Relaxed structures from a DFT study of Ni(tmeda)Cl2 adsorbed on Al/Ni-terminated NiAl(110)

They can include metastable forms and reference structures, such as a clean host or a free molecule. Learned potentials proposed many of the starting structures, and made any amorphous part.

A slab (Al56C6Cl2H16N2Ni57, net moment 1.1 μB), relaxed in rev-vdW-DF2 with the first 56 atoms held:
139
Lattice="14.112 0 0 -4.704 11.6418 0 0 0 25" pbc="T T F"
Ni 0 0 6
Ni 7.056 0 6
Al 4.704 0.832 6
Al 11.76 0.832 6
Ni 2.352 1.663 6
Ni 9.408 1.663 6
Al 0 2.495 6
Al 7.056 2.495 6
Ni 4.704 3.326 6
Ni 11.76 3.326 6
Al 2.352 4.158 6
Al 9.408 4.158 6
Ni 0 4.989 6
Ni 7.056 4.989 6
Al -2.352 5.821 6
Al 4.704 5.821 6
Ni 2.352 6.652 6
Ni 9.408 6.652 6
Al 0 7.484 6
Al 7.056 7.484 6
Ni -2.352 8.316 6
Ni 4.704 8.316 6
Al 2.352 9.147 6
Al 9.408 9.147 6
Ni 0 9.979 6
Ni 7.056 9.979 6
Al -2.352 10.81 6
Al 4.704 10.81 6
Ni 3.528 0 8.037
Ni 10.584 0 8.037
Al 1.176 0.832 8.037
Al 8.232 0.832 8.037
Ni 5.88 1.663 8.037
Ni 12.936 1.663 8.037
Al 3.528 2.495 8.037
Al 10.584 2.495 8.037
Ni 1.176 3.326 8.037
Ni 8.232 3.326 8.037
Al -1.176 4.158 8.037
Al 5.88 4.158 8.037
Ni 3.528 4.989 8.037
Ni 10.584 4.989 8.037
Al 1.176 5.821 8.037
Al 8.232 5.821 8.037
Ni -1.176 6.652 8.037
Ni 5.88 6.652 8.037
Al 3.528 7.484 8.037
Al 10.584 7.484 8.037
Ni 1.176 8.316 8.037
Ni 8.232 8.316 8.037
Al -1.176 9.147 8.037
Al 5.88 9.147 8.037
Ni -3.528 9.979 8.037
Ni 3.528 9.979 8.037
Al 1.176 10.81 8.037
Al 8.232 10.81 8.037
Ni 7.055 0.009 10.047
Ni 9.394 1.657 10.03
Ni 4.706 3.337 10.028
Ni 7.052 4.989 10.045
Ni 9.4 6.644 10.045
Ni 2.371 6.668 10.016
Ni -2.354 8.322 10.034
Ni 4.706 8.316 10.047
Ni 0.013 9.992 10.038
Ni 7.04 9.969 10.036
Al 4.683 10.798 10.045
Ni 0.003 0.011 10.112
Al 4.707 0.84 10.063
Al 11.75 0.818 10.057
Ni 2.345 1.674 10.053
Al 0.004 2.497 10.123
Al 7.052 2.497 10.068
Ni 11.77 3.306 10.082
Al 2.344 4.164 10.088
Al 9.402 4.152 10.064
Ni -0.007 4.981 10.105
Al 4.713 5.829 10.061
Al 11.751 5.824 10.064
Al 0.009 7.497 10.057
Al 7.053 7.48 10.075
Al 9.402 9.137 10.059
Al 2.357 9.154 10.068
Al -2.342 10.82 10.067
Ni 5.813 11.6 11.946
Ni 12.841 1.633 12.008
Ni 5.887 1.669 12
Ni 8.204 3.332 11.998
Ni 3.556 5.023 11.983
Ni 10.56 4.997 11.992
Ni -1.165 6.673 11.966
Ni 5.873 6.652 12.005
Ni 8.232 8.295 12.005
Ni 1.19 8.351 11.996
Ni -3.536 9.976 11.967
Ni 3.528 9.983 12
Ni -1.136 11.641 11.998
Al 3.562 2.499 12.129
Ni 1.23 3.337 12.082
Al 1.216 5.896 12.124
Al 1.257 0.827 12.222
Al 8.22 0.837 12.21
Al 10.512 2.505 12.156
Al -1.235 4.199 12.198
Al 5.877 4.164 12.194
Al 8.222 5.819 12.2
Al 3.533 7.498 12.209
Al 10.59 7.483 12.186
Al 5.878 9.136 12.21
Al -1.168 9.152 12.157
Al 8.214 10.746 12.161
Al 1.188 10.822 12.208
Cl 12.983 0.864 14.23
Cl 0.096 3.89 14.247
H 3.275 3.959 14.63
H -2.585 10.363 14.569
Ni 0.927 1.778 14.841
H 4.08 2.387 14.892
H 9.798 10.196 14.953
C 3.594 3.235 15.394
C -3.324 10.399 15.38
H 3.448 0.269 15.636
N 1.398 0.094 16.003
H 4.333 3.721 16.062
H -3.085 9.621 16.131
N 2.423 2.77 16.16
H 1.648 4.737 16.207
C 2.768 0.355 16.5
H 8.851 11.403 16.71
C 1.869 3.922 16.904
C 0.409 0.093 17.107
C 2.852 1.728 17.126
H -1.643 11.225 17.24
H 0.939 3.631 17.41
H 0.277 1.098 17.526
H 3.882 1.929 17.476
H 2.599 4.281 17.654
H -3.976 11.042 17.91
H 2.201 1.783 18.009

A slab (Al56C6Cl2H16N2Ni57, net moment 1.1 μB), relaxed in rev-vdW-DF2 with the first 56 atoms held:
139
Lattice="14.112 0 0 -4.704 11.6418 0 0 0 25" pbc="T T F"
Ni 0 0 6
Ni 7.056 0 6
Al 4.704 0.832 6
Al 11.76 0.832 6
Ni 2.352 1.663 6
Ni 9.408 1.663 6
Al 0 2.495 6
Al 7.056 2.495 6
Ni 4.704 3.326 6
Ni 11.76 3.326 6
Al 2.352 4.158 6
Al 9.408 4.158 6
Ni 0 4.989 6
Ni 7.056 4.989 6
Al -2.352 5.821 6
Al 4.704 5.821 6
Ni 2.352 6.652 6
Ni 9.408 6.652 6
Al 0 7.484 6
Al 7.056 7.484 6
Ni -2.352 8.316 6
Ni 4.704 8.316 6
Al 2.352 9.147 6
Al 9.408 9.147 6
Ni 0 9.979 6
Ni 7.056 9.979 6
Al -2.352 10.81 6
Al 4.704 10.81 6
Ni 3.528 0 8.037
Ni 10.584 0 8.037
Al 1.176 0.832 8.037
Al 8.232 0.832 8.037
Ni 5.88 1.663 8.037
Ni 12.936 1.663 8.037
Al 3.528 2.495 8.037
Al 10.584 2.495 8.037
Ni 1.176 3.326 8.037
Ni 8.232 3.326 8.037
Al -1.176 4.158 8.037
Al 5.88 4.158 8.037
Ni 3.528 4.989 8.037
Ni 10.584 4.989 8.037
Al 1.176 5.821 8.037
Al 8.232 5.821 8.037
Ni -1.176 6.652 8.037
Ni 5.88 6.652 8.037
Al 3.528 7.484 8.037
Al 10.584 7.484 8.037
Ni 1.176 8.316 8.037
Ni 8.232 8.316 8.037
Al -1.176 9.147 8.037
Al 5.88 9.147 8.037
Ni -3.528 9.979 8.037
Ni 3.528 9.979 8.037
Al 1.176 10.81 8.037
Al 8.232 10.81 8.037
Ni 14.108 0.004 10.041
Ni 2.342 1.663 10.04
Ni 9.411 1.67 10.037
Ni 4.702 3.326 10.03
Ni 11.755 3.326 10.045
Ni -0.007 4.987 10.034
Ni 7.067 4.994 10.033
Ni 9.409 6.654 10.045
Ni -2.373 8.302 10.019
Ni 7.064 9.991 10.024
Ni 7.064 0.006 10.051
Al 4.697 0.843 10.061
Al 11.763 0.841 10.068
Al -0.007 2.496 10.073
Al 7.061 2.506 10.067
Al 2.341 4.159 10.061
Al 9.409 4.161 10.074
Al 4.703 5.818 10.075
Al 11.753 5.813 10.067
Ni 2.356 6.672 10.105
Al -0.005 7.48 10.077
Al 7.064 7.491 10.052
Ni 4.685 8.311 10.09
Al 9.404 9.148 10.065
Al 2.349 9.155 10.115
Ni 0.003 9.981 10.091
Al -2.366 10.807 10.058
Al 4.718 10.823 10.05
Ni 3.507 0.001 11.966
Ni 10.601 0.018 11.993
Ni 5.88 1.686 11.983
Ni 12.93 1.666 12.005
Ni 1.171 3.315 11.995
Ni 8.233 3.34 12.002
Ni 3.508 4.967 11.974
Ni 10.582 4.988 12.004
Ni -1.211 6.636 11.989
Ni 5.919 6.66 11.963
Ni 1.126 8.289 12.027
Ni 8.24 8.313 11.991
Ni -3.558 9.986 11.993
Ni 3.615 10.044 11.992
Al -1.262 9.135 12.123
Al 5.924 9.16 12.126
Al 1.168 0.832 12.197
Al 8.25 0.859 12.17
Al 3.528 2.489 12.192
Al 10.583 2.501 12.204
Al -1.179 4.154 12.201
Al 5.873 4.172 12.184
Al 1.147 5.794 12.184
Al 8.237 5.823 12.202
Al 10.572 7.482 12.206
Al 8.231 10.817 12.184
Al 1.165 10.877 12.167
Al 3.555 7.459 12.3
Cl 1.121 9.564 14.196
Cl 3.719 7.676 14.623
H 6.24 0.915 14.735
H 6.195 10.731 14.716
H 7.921 1.377 15.076
H 6.247 8.983 15.093
Ni 3.164 9.858 15.2
C 6.967 1.092 15.539
C 6.182 9.99 15.527
H 9.751 0.546 16.001
H 6.609 1.935 16.164
H 7.058 10.154 16.184
H 0.352 11.114 16.24
N 4.926 10.12 16.29
N 2.425 11.513 16.355
C 4.836 11.495 16.831
H 5.081 8.124 16.945
C 1.131 11.212 17.005
C 8.159 0.103 17.397
C 4.939 9.119 17.381
H 10.313 0.017 17.608
H 1.204 10.265 17.556
H 5.554 0.382 17.702
H 8.083 1.133 17.794
H 3.987 9.12 17.926
H 5.766 9.331 18.086
H 3.255 11.06 18.233

A slab (Al56C6Cl2H16N2Ni57, net moment 1.1 μB), relaxed in rev-vdW-DF2 with the first 56 atoms held:
139
Lattice="14.112 0 0 -4.704 11.6418 0 0 0 25" pbc="T T F"
Ni 0 0 6
Ni 7.056 0 6
Al 4.704 0.832 6
Al 11.76 0.832 6
Ni 2.352 1.663 6
Ni 9.408 1.663 6
Al 0 2.495 6
Al 7.056 2.495 6
Ni 4.704 3.326 6
Ni 11.76 3.326 6
Al 2.352 4.158 6
Al 9.408 4.158 6
Ni 0 4.989 6
Ni 7.056 4.989 6
Al -2.352 5.821 6
Al 4.704 5.821 6
Ni 2.352 6.652 6
Ni 9.408 6.652 6
Al 0 7.484 6
Al 7.056 7.484 6
Ni -2.352 8.316 6
Ni 4.704 8.316 6
Al 2.352 9.147 6
Al 9.408 9.147 6
Ni 0 9.979 6
Ni 7.056 9.979 6
Al -2.352 10.81 6
Al 4.704 10.81 6
Ni 3.528 0 8.037
Ni 10.584 0 8.037
Al 1.176 0.832 8.037
Al 8.232 0.832 8.037
Ni 5.88 1.663 8.037
Ni 12.936 1.663 8.037
Al 3.528 2.495 8.037
Al 10.584 2.495 8.037
Ni 1.176 3.326 8.037
Ni 8.232 3.326 8.037
Al -1.176 4.158 8.037
Al 5.88 4.158 8.037
Ni 3.528 4.989 8.037
Ni 10.584 4.989 8.037
Al 1.176 5.821 8.037
Al 8.232 5.821 8.037
Ni -1.176 6.652 8.037
Ni 5.88 6.652 8.037
Al 3.528 7.484 8.037
Al 10.584 7.484 8.037
Ni 1.176 8.316 8.037
Ni 8.232 8.316 8.037
Al -1.176 9.147 8.037
Al 5.88 9.147 8.037
Ni -3.528 9.979 8.037
Ni 3.528 9.979 8.037
Al 1.176 10.81 8.037
Al 8.232 10.81 8.037
Ni 0.02 0.013 10.014
Ni 2.354 1.663 10.048
Al 0.014 2.51 10.048
Ni 4.695 3.317 10.039
Ni 0.006 4.998 10.035
Ni 7.05 4.986 10.025
Ni 2.352 6.649 10.04
Ni 9.409 6.664 10.032
Ni -2.345 8.32 10.047
Ni 4.69 8.31 10.033
Al 2.334 9.137 10.045
Ni -0.006 9.979 10.038
Ni 2.355 11.64 10.045
Al 4.701 0.829 10.068
Al 11.756 0.825 10.098
Al 7.054 2.481 10.063
Ni 11.752 3.318 10.085
Al 2.353 4.158 10.069
Al 9.408 4.159 10.071
Al -2.344 5.827 10.059
Al 4.698 5.816 10.07
Al -0.001 7.485 10.068
Al 7.053 7.472 10.064
Al 9.418 9.152 10.062
Ni 7.048 9.972 10.083
Al -2.346 10.814 10.071
Al 4.702 10.812 10.08
Ni 9.42 1.653 10.155
Ni 3.477 9.936 11.949
Ni 3.525 0.004 12.004
Ni 5.86 1.666 11.996
Ni 12.998 1.701 11.954
Ni 1.181 3.332 11.994
Ni 8.213 3.327 11.964
Ni 3.515 4.981 12.001
Ni 10.598 5.019 11.97
Ni 5.879 6.633 11.999
Ni -1.175 6.667 11.995
Ni 1.171 8.312 11.991
Ni 8.231 8.323 11.971
Ni -3.502 9.978 11.997
Ni 5.857 11.617 12.038
Al 8.302 10.822 12.119
Al 1.189 0.836 12.21
Al 3.524 2.496 12.205
Al -1.154 4.189 12.18
Al 5.868 4.16 12.151
Al 1.174 5.825 12.201
Al 8.234 5.822 12.179
Al 3.522 7.461 12.178
Al 10.581 7.493 12.193
Al 5.868 9.082 12.168
Al -1.166 9.151 12.205
Al 1.155 10.815 12.162
Al 8.181 0.817 12.286
Al 10.59 2.529 12.32
Cl 6.162 10.775 14.248
Cl 10.696 2.407 14.632
H 6.688 2.601 14.613
H 3.513 9.291 14.615
H 2.036 10.219 14.915
Ni 9.222 0.58 15.031
H 8.122 3.587 14.987
C 7.33 2.965 15.424
C 2.869 9.699 15.405
H 6.235 0.669 15.698
H 2.465 8.867 16.017
N 7.933 1.813 16.122
H 6.727 3.571 16.127
N 3.64 10.638 16.24
H 5.284 9.311 16.275
C 6.848 0.915 16.579
H 9.413 3.093 16.9
C 4.666 9.875 16.982
C 2.728 11.307 17.2
H 6.195 1.437 17.308
C 8.717 2.331 17.268
H 1.923 10.618 17.514
H 5.312 10.564 17.543
H 9.304 1.534 17.741
H 4.186 9.167 17.684
H 8.042 2.784 18.019
H 3.301 11.563 18.103

A slab (Al56C6Cl2H16N2Ni57, net moment 1.1 μB), relaxed in rev-vdW-DF2 with the first 56 atoms held:
139
Lattice="14.112 0 0 -4.704 11.6418 0 0 0 25" pbc="T T F"
Ni 0 0 6
Ni 7.056 0 6
Al 4.704 0.832 6
Al 11.76 0.832 6
Ni 2.352 1.663 6
Ni 9.408 1.663 6
Al 0 2.495 6
Al 7.056 2.495 6
Ni 4.704 3.326 6
Ni 11.76 3.326 6
Al 2.352 4.158 6
Al 9.408 4.158 6
Ni 0 4.989 6
Ni 7.056 4.989 6
Al -2.352 5.821 6
Al 4.704 5.821 6
Ni 2.352 6.652 6
Ni 9.408 6.652 6
Al 0 7.484 6
Al 7.056 7.484 6
Ni -2.352 8.316 6
Ni 4.704 8.316 6
Al 2.352 9.147 6
Al 9.408 9.147 6
Ni 0 9.979 6
Ni 7.056 9.979 6
Al -2.352 10.81 6
Al 4.704 10.81 6
Ni 3.528 0 8.037
Ni 10.584 0 8.037
Al 1.176 0.832 8.037
Al 8.232 0.832 8.037
Ni 5.88 1.663 8.037
Ni 12.936 1.663 8.037
Al 3.528 2.495 8.037
Al 10.584 2.495 8.037
Ni 1.176 3.326 8.037
Ni 8.232 3.326 8.037
Al -1.176 4.158 8.037
Al 5.88 4.158 8.037
Ni 3.528 4.989 8.037
Ni 10.584 4.989 8.037
Al 1.176 5.821 8.037
Al 8.232 5.821 8.037
Ni -1.176 6.652 8.037
Ni 5.88 6.652 8.037
Al 3.528 7.484 8.037
Al 10.584 7.484 8.037
Ni 1.176 8.316 8.037
Ni 8.232 8.316 8.037
Al -1.176 9.147 8.037
Al 5.88 9.147 8.037
Ni -3.528 9.979 8.037
Ni 3.528 9.979 8.037
Al 1.176 10.81 8.037
Al 8.232 10.81 8.037
Ni 7.055 -0.001 10.044
Ni 2.362 1.67 10.032
Ni 9.399 1.66 10.037
Ni 4.704 3.326 10.042
Ni 11.76 3.325 10.028
Ni 0.008 4.994 10.036
Ni 7.049 4.98 10.033
Ni 2.354 6.654 10.044
Al 7.039 7.47 10.041
Ni 4.693 8.31 10.032
Ni 0.009 9.986 10.029
Al 4.71 0.837 10.071
Al 11.755 0.835 10.071
Al 0.007 2.505 10.06
Al 7.051 2.49 10.073
Al 2.357 4.163 10.071
Al 9.401 4.152 10.064
Al -2.35 5.816 10.07
Al 4.698 5.815 10.071
Ni 9.417 6.657 10.081
Al 0.007 7.489 10.058
Ni -2.364 8.309 10.074
Al 2.353 9.148 10.067
Al 9.415 9.152 10.117
Ni 7.064 9.983 10.082
Al -2.34 10.82 10.053
Al 4.697 10.803 10.062
Ni 9.401 11.638 10.072
Ni 8.151 8.256 11.945
Ni 3.543 0.013 11.998
Ni 5.878 1.663 12.007
Ni 12.948 1.681 11.97
Ni 1.179 3.344 11.993
Ni 8.23 3.308 11.995
Ni 3.527 4.991 12.004
Ni 10.574 4.974 11.974
Ni 5.873 6.644 11.988
Ni -1.163 6.659 11.97
Ni 1.188 8.314 11.989
Ni -3.446 10.038 12.005
Ni 3.515 9.98 11.995
Ni 5.863 11.635 11.972
Al 1.197 0.863 12.14
Al -1.142 9.156 12.132
Al 8.23 0.826 12.199
Al 3.532 2.502 12.192
Al 10.59 2.487 12.189
Al -1.18 4.166 12.19
Al 5.878 4.154 12.198
Al 1.175 5.827 12.199
Al 8.208 5.783 12.178
Al 3.527 7.481 12.201
Al 5.835 9.135 12.176
Al 1.179 10.813 12.191
Al 10.59 7.477 12.305
Al 8.229 10.825 12.275
Cl 10.281 7.705 14.604
Cl 8.307 10.391 14.56
H -0.441 9.556 14.719
H 0.355 1.33 14.872
H 2.128 1.181 14.991
H -1.132 7.95 15.098
Ni -3.666 9.943 15.271
C -0.778 8.895 15.529
C 1.2 1.277 15.571
H -1.013 11.409 15.84
H 1.236 2.217 16.157
H 0.085 8.694 16.194
N -1.867 9.552 16.275
N 1.031 0.111 16.461
H 13.06 0.443 16.573
C -1.389 10.878 16.729
H -2.473 7.687 17.036
C 13.908 0.297 17.251
C 2.189 0.008 17.381
C -2.226 8.684 17.419
H -0.543 10.764 17.436
H 2.535 1.013 17.683
H -0.111 1.18 17.91
H -3.105 9.072 17.949
H 9.016 11.046 17.863
H -1.377 8.605 18.125
H -2.848 11.137 18.294
